Relaxed crystal structures

Zn2PbSb2 (I4cm), relaxed in r2SCAN:
{"group": "I4cm", "cell": {"a": 8.412, "c": 7.312}, "sites": [["Zn", "8c", 0.1173, 0.6173, 0], ["Pb", "4a", 0, 0, 0.017], ["Sb", "8c", 0.1745, 0.6745, 0.3498]]}

RbZnSb (P4/nmm), relaxed in r2SCAN:
{"group": "P4/nmm", "origin": 2, "cell": {"a": 4.708, "c": 8.428}, "sites": [["Rb", "2c", 0.25, 0.25, 0.6605], ["Zn", "2a", 0.75, 0.25, 0], ["Sb", "2c", 0.25, 0.25, 0.1795]]}

MgZn2Sb2 (P-3m1), no spin, relaxed in r2SCAN:
{"group": "P-3m1", "cell": {"a": 4.333, "c": 7.207}, "sites": [["Mg", "1a", 0, 0, 0], ["Zn", "2d", "1/3", "2/3", 0.6199], ["Sb", "2d", "1/3", "2/3", 0.2378]]}

BaZn2Sb2 (P-3m1), no spin, relaxed in r2SCAN:
{"group": "P-3m1", "cell": {"a": 4.577, "c": 8.015}, "sites": [["Ba", "1a", 0, 0, 0], ["Zn", "2d", "1/3", "2/3", 0.6322], ["Sb", "2d", "1/3", "2/3", 0.2837]]}

NaZnSb (P63mc), relaxed in r2SCAN:
{"group": "P6_3mc", "cell": {"a": 4.583, "c": 7.432}, "sites": [["Na", "2a", 0, 0, 0.19], ["Zn", "2b", "1/3", "2/3", 0.014], ["Sb", "2b", "1/3", "2/3", 0.4064]]}
